Relaxed structures from a DFT study of the etch step (*Si)SiH3 → *SiH + SiH2(g) (SiH2 leaving; once the site has reacted with 2 H2) on Si(100)-(2×1), with one H on each dimer atom

They can include metastable forms, forms that only their symmetry keeps from distorting, and reference structures, such as a clean host or a free molecule. Many lattices were held, and may come from another functional. Learned potentials proposed many of the starting structures, and made any amorphous part.

A slab (28 H and 56 Si atoms), relaxed in r2SCAN+rVV10 with the first 32 atoms held:
84
Lattice="10.8715 0 0 0 10.8715 0 0 0 22.5" pbc="T T F"
H 0.806 0.806 6.005
H 6.239 0.804 6
H 1.912 1.912 6.005
H 7.35 1.914 6
H 3.524 3.524 6.005
H 8.957 3.522 6
H 4.63 4.63 6.005
H 10.068 4.632 6
H 0.804 6.239 6
H 6.242 6.242 6.005
H 7.348 7.348 6.005
H 1.914 7.35 6
H 3.522 8.957 6
H 8.959 8.959 6.005
H 4.632 10.068 6
H 10.066 10.066 6.005
Si 0 0 6.928
Si 5.436 0 6.928
Si 2.718 2.718 6.928
Si 8.154 2.718 6.928
Si 0 5.436 6.928
Si 5.436 5.436 6.928
Si 2.718 8.154 6.928
Si 8.154 8.154 6.928
Si 4.077 1.359 8.287
Si 9.513 1.359 8.287
Si 1.359 4.077 8.287
Si 6.795 4.077 8.287
Si 4.077 6.795 8.287
Si 9.513 6.795 8.287
Si 1.359 9.513 8.287
Si 6.795 9.513 8.287
Si 8.13 0.023 9.637
Si 5.452 2.692 9.644
Si 10.869 2.733 9.646
Si 8.171 5.416 9.621
Si 2.694 5.457 9.643
Si 0.028 8.121 9.639
Si 5.414 8.168 9.639
Si 2.729 0.008 9.661
Si 4.08 4.085 10.923
Si 6.808 6.79 10.912
Si 9.525 9.516 10.898
Si 1.397 1.423 10.995
Si 9.496 4.068 11.027
Si 6.785 1.35 11.076
Si 1.35 6.775 11.086
Si 4.061 9.503 11.056
Si 5.469 5.407 12.224
Si 8.157 8.165 12.215
Si 0.015 10.866 12.217
Si 8.17 2.713 12.441
Si 2.764 2.819 12.365
Si 10.812 5.413 12.443
Si 2.712 8.149 12.466
Si 5.411 10.849 12.455
Si 4.229 6.764 13.648
Si 9.551 1.236 13.681
Si 4.025 1.404 13.749
Si 6.763 4.128 13.711
Si 9.426 6.874 13.702
Si 6.857 9.431 13.699
Si 1.277 9.574 13.717
Si 1.287 4.014 13.794
H 3.542 5.745 14.486
Si 2.198 0.486 14.935
Si 0.439 2.128 14.915
Si 7.661 5.937 14.935
Si 5.969 7.648 14.932
Si 10.342 8.664 14.926
Si 8.631 10.349 14.914
Si 5.415 2.761 15.063
H 1.719 6.8 15.434
Si 1.57 5.348 15.708
H 6.311 1.906 15.895
H 4.596 3.594 15.986
H 2.549 0.113 16.337
H 0.064 2.478 16.317
H 8.051 5.568 16.327
H 5.558 8.027 16.315
H 10.688 8.305 16.331
H 8.263 10.742 16.305
H 0.256 5.178 16.397
H 2.643 4.9 16.63

A slab (28 H and 56 Si atoms), relaxed in r2SCAN+rVV10 with the first 32 atoms held:
84
Lattice="10.8715 0 0 0 10.8715 0 0 0 25" pbc="T T F"
H 0.806 0.806 6.005
H 6.239 0.804 6
H 1.912 1.912 6.005
H 7.35 1.914 6
H 3.524 3.524 6.005
H 8.957 3.522 6
H 4.63 4.63 6.005
H 10.068 4.632 6
H 0.804 6.239 6
H 6.242 6.242 6.005
H 7.348 7.348 6.005
H 1.914 7.35 6
H 3.522 8.957 6
H 8.959 8.959 6.005
H 4.632 10.068 6
H 10.066 10.066 6.005
Si 0 0 6.928
Si 5.436 0 6.928
Si 2.718 2.718 6.928
Si 8.154 2.718 6.928
Si 0 5.436 6.928
Si 5.436 5.436 6.928
Si 2.718 8.154 6.928
Si 8.154 8.154 6.928
Si 4.077 1.359 8.287
Si 9.513 1.359 8.287
Si 1.359 4.077 8.287
Si 6.795 4.077 8.287
Si 4.077 6.795 8.287
Si 9.513 6.795 8.287
Si 1.359 9.513 8.287
Si 6.795 9.513 8.287
Si 8.13 0.023 9.638
Si 5.452 2.692 9.644
Si 10.869 2.733 9.647
Si 8.171 5.414 9.622
Si 2.694 5.458 9.644
Si 0.028 8.122 9.64
Si 5.413 8.168 9.64
Si 2.728 0.007 9.662
Si 4.081 4.087 10.923
Si 6.809 6.791 10.911
Si 9.526 9.517 10.9
Si 1.398 1.423 10.996
Si 9.497 4.067 11.03
Si 6.785 1.351 11.077
Si 1.349 6.775 11.087
Si 4.061 9.503 11.058
Si 5.469 5.409 12.224
Si 8.158 8.166 12.216
Si 0.014 10.868 12.221
Si 8.172 2.712 12.444
Si 2.766 2.819 12.365
Si 10.811 5.412 12.445
Si 2.712 8.148 12.47
Si 5.413 10.85 12.456
Si 9.55 1.236 13.69
Si 6.765 4.131 13.709
Si 4.23 6.763 13.652
Si 9.426 6.875 13.703
Si 6.857 9.431 13.701
Si 1.277 9.575 13.72
Si 4.028 1.406 13.751
Si 1.289 4.013 13.793
H 3.549 5.742 14.492
Si 2.201 0.487 14.938
Si 0.442 2.13 14.919
Si 7.661 5.938 14.936
Si 5.97 7.649 14.935
Si 10.342 8.665 14.928
Si 8.629 10.348 14.919
Si 5.42 2.763 15.062
H 1.725 6.806 15.427
Si 1.56 5.356 15.702
H 6.32 1.905 15.888
H 4.606 3.592 15.994
H 2.554 0.113 16.34
H 0.072 2.481 16.322
H 8.05 5.567 16.328
H 5.56 8.028 16.318
H 10.688 8.303 16.333
H 8.262 10.737 16.312
H 0.232 5.2 16.367
H 2.612 4.901 16.645

A slab (28 H and 56 Si atoms), relaxed in r2SCAN+rVV10 with the first 32 atoms held:
84
Lattice="10.8715 0 0 0 10.8715 0 0 0 25" pbc="T T F"
H 0.806 0.806 6.005
H 6.239 0.804 6
H 1.912 1.912 6.005
H 7.35 1.914 6
H 3.524 3.524 6.005
H 8.957 3.522 6
H 4.63 4.63 6.005
H 10.068 4.632 6
H 0.804 6.239 6
H 6.242 6.242 6.005
H 7.348 7.348 6.005
H 1.914 7.35 6
H 3.522 8.957 6
H 8.959 8.959 6.005
H 4.632 10.068 6
H 10.066 10.066 6.005
Si 0 0 6.928
Si 5.436 0 6.928
Si 2.718 2.718 6.928
Si 8.154 2.718 6.928
Si 0 5.436 6.928
Si 5.436 5.436 6.928
Si 2.718 8.154 6.928
Si 8.154 8.154 6.928
Si 4.077 1.359 8.287
Si 9.513 1.359 8.287
Si 1.359 4.077 8.287
Si 6.795 4.077 8.287
Si 4.077 6.795 8.287
Si 9.513 6.795 8.287
Si 1.359 9.513 8.287
Si 6.795 9.513 8.287
Si 8.13 0.023 9.641
Si 5.449 2.696 9.649
Si 10.867 2.733 9.644
Si 8.167 5.418 9.625
Si 2.698 5.453 9.641
Si 0.026 8.124 9.636
Si 5.416 8.167 9.642
Si 2.73 0.006 9.656
Si 4.07 4.081 10.936
Si 6.802 6.786 10.925
Si 9.518 9.507 10.903
Si 1.389 1.411 10.985
Si 9.503 4.072 11.031
Si 6.79 1.358 11.079
Si 1.363 6.785 11.073
Si 4.069 9.514 11.053
Si 5.452 5.408 12.239
Si 8.165 8.151 12.23
Si 0.012 10.859 12.215
Si 2.742 2.803 12.364
Si 10.813 5.45 12.431
Si 8.173 2.724 12.45
Si 2.723 8.159 12.456
Si 5.42 10.856 12.459
Si 9.554 1.233 13.68
Si 4.023 1.406 13.75
Si 6.759 4.136 13.721
Si 4.226 6.788 13.659
Si 9.438 6.866 13.738
Si 6.867 9.436 13.701
Si 1.28 9.566 13.71
Si 1.168 3.953 13.798
H 3.505 5.859 14.556
H 2.203 4.632 14.839
Si 2.215 0.457 14.941
Si 5.975 7.662 14.933
Si 10.35 8.67 14.937
Si 8.636 10.353 14.919
Si 0.434 2.064 14.972
Si 7.658 5.94 14.951
Si 5.379 2.796 15.069
Si 0.948 5.304 15.844
H 1.791 6.552 15.786
H 4.523 3.661 15.93
H 6.239 1.968 15.963
H 2.57 0.071 16.338
H 8.026 5.568 16.348
H 5.562 8.042 16.316
H 10.707 8.333 16.345
H 8.272 10.755 16.309
H 0.031 2.401 16.365
H 1.634 4.536 16.943

A slab (26 H and 55 Si atoms), relaxed in r2SCAN+rVV10 with the first 32 atoms held:
81
Lattice="10.8715 0 0 0 10.8715 0 0 0 25" pbc="T T F"
H 0.806 0.806 6.006
H 6.239 0.804 6
H 1.912 1.912 6.006
H 7.35 1.914 6
H 3.524 3.524 6.006
H 8.957 3.522 6
H 4.63 4.63 6.006
H 10.068 4.632 6
H 0.804 6.239 6
H 6.242 6.242 6.006
H 7.348 7.348 6.006
H 1.914 7.35 6
H 3.522 8.957 6
H 8.959 8.959 6.006
H 4.632 10.068 6
H 10.066 10.066 6.006
Si 0 0 6.928
Si 5.436 0 6.928
Si 2.718 2.718 6.928
Si 8.154 2.718 6.928
Si 0 5.436 6.928
Si 5.436 5.436 6.928
Si 2.718 8.154 6.928
Si 8.154 8.154 6.928
Si 4.077 1.359 8.287
Si 9.513 1.359 8.287
Si 1.359 4.077 8.287
Si 6.795 4.077 8.287
Si 4.077 6.795 8.287
Si 9.513 6.795 8.287
Si 1.359 9.513 8.287
Si 6.795 9.513 8.287
Si 8.13 0.024 9.639
Si 5.457 2.698 9.645
Si 10.862 2.736 9.644
Si 8.161 5.418 9.642
Si 2.695 5.459 9.643
Si 0.03 8.124 9.64
Si 5.418 8.163 9.643
Si 2.735 10.865 9.643
Si 4.074 4.08 10.925
Si 9.516 9.508 10.9
Si 1.381 1.381 10.951
Si 9.509 4.076 11.049
Si 6.773 6.773 10.95
Si 4.078 9.516 11.048
Si 6.795 1.361 11.079
Si 1.364 6.79 11.086
Si 8.158 8.152 12.218
Si 0.001 10.867 12.218
Si 2.749 2.75 12.292
Si 5.404 5.406 12.291
Si 8.171 2.723 12.46
Si 10.845 5.427 12.456
Si 2.727 8.181 12.457
Si 5.432 10.855 12.457
Si 9.574 1.258 13.702
Si 4.022 1.4 13.733
Si 1.326 3.955 13.72
Si 6.752 4.133 13.735
Si 4.2 6.829 13.72
Si 9.437 6.87 13.707
Si 6.895 9.453 13.701
Si 1.282 9.588 13.706
H 2.12 4.738 14.699
H 3.418 6.034 14.7
Si 2.205 0.49 14.94
Si 0.465 2.154 14.939
Si 7.663 5.949 14.942
Si 6 7.69 14.938
Si 10.37 8.655 14.924
Si 8.668 10.357 14.928
Si 5.356 2.796 15.067
H 4.487 3.664 15.913
H 6.19 1.963 15.981
H 2.568 0.1 16.335
H 0.085 2.542 16.329
H 8.05 5.586 16.337
H 5.612 8.068 16.329
H 10.748 8.277 16.318
H 8.29 10.734 16.321
